Relaxed crystal structures

CuF2 (P21/c), relaxed in r2SCAN:
{"group": "P2_1/c", "cell": {"a": 3.331, "b": 4.528, "c": 5.303, "beta": 120.59}, "sites": [["Cu", "2a", 0, 0, 0], ["F", "4e", 0.2483, 0.3007, 0.2904]]}

AgCuF4 (P-1), relaxed in r2SCAN:
{"group": "P-1", "cell": {"a": 3.537, "b": 4.735, "c": 5.549, "alpha": 89.84, "beta": 120.72, "gamma": 91.34}, "sites": [["Cu", "1a", 0, 0, 0], ["Ag", "1g", 0, 0.5, 0.5], ["F", "2i", 0.2333, 0.2944, 0.2655], ["F", "2i", 0.242, 0.1754, 0.7991]]}

Cs2AgCuF6 (I4/mmm), relaxed in r2SCAN:
{"group": "I4/mmm", "cell": {"a": 6.174, "c": 8.561}, "sites": [["Cs", "4d", 0, 0.5, 0.25], ["Ag", "2a", 0, 0, 0], ["Cu", "2b", 0, 0, 0.5], ["F", "4e", 0, 0, 0.2718], ["F", "8h", 0.2784, 0.2784, 0]]}

Ag2CuF6 (P21/c), relaxed in r2SCAN:
{"group": "P2_1/n", "cell": {"a": 4.891, "b": 4.93, "c": 10.086, "beta": 91.01}, "sites": [["Cu", "2a", 0, 0, 0], ["Ag", "4e", 0.0016, -0.0177, 0.3368], ["F", "4e", 0.275, 0.2653, 0.0052], ["F", "4e", 0.3095, 0.2961, 0.366], ["F", "4e", 0.3209, 0.3263, 0.6496]]}

Ag2CuF6 (P21/c), relaxed in r2SCAN:
{"group": "P2_1/c", "cell": {"a": 8.992, "b": 4.81, "c": 5.505, "beta": 92.06}, "sites": [["Cu", "2a", 0, 0, 0], ["Ag", "4e", 0.3169, 0.0042, 0.6487], ["F", "4e", 0.0662, 0.2229, 0.2749], ["F", "4e", 0.411, 0.3453, 0.8324], ["F", "4e", 0.2219, 0.6602, 0.4678]]}

CuF4 (Cmce), relaxed in r2SCAN:
{"group": "Cmce", "cell": {"a": 5.299, "b": 9.593, "c": 4.56}, "sites": [["Cu", "4a", 0, 0, 0], ["F", "8e", 0.25, 0.0719, 0.25], ["F", "8f", 0, 0.1584, 0.8184]]}
